Relaxed point defects in MgPd3 (P63/mmc)

Each is one defect in a periodic cell, named by the atoms that it adds and removes. Nearby atoms may have rearranged, and its site needn't be the most stable one. Unless it was free, the lattice is the bulk crystal's, which may come from another functional.

One interstitial H atom (HMg4Pd12), relaxed in r2SCAN with the lattice free:
17
Lattice="2.799 4.848 0 2.799 -4.848 0 0 0 -9.0794" pbc="T T T"
Mg 2.801 -1.586 -7.991
Pd 1.42 0.848 -7.99
Pd 4.182 0.848 -7.99
Pd 2.801 3.241 -7.99
H 2.801 -4.818 -6.995
Pd 2.801 -3.189 -5.705
Pd 1.413 -0.785 -5.705
Pd 4.189 -0.785 -5.705
Mg 2.801 1.646 -5.699
Mg 2.801 -1.586 -3.433
Pd 1.403 0.839 -3.437
Pd 4.199 0.839 -3.437
Pd 2.801 3.259 -3.437
Pd 2.801 -3.2 -1.18
Pd 1.404 -0.78 -1.18
Pd 4.198 -0.78 -1.18
Mg 2.801 1.646 -1.197
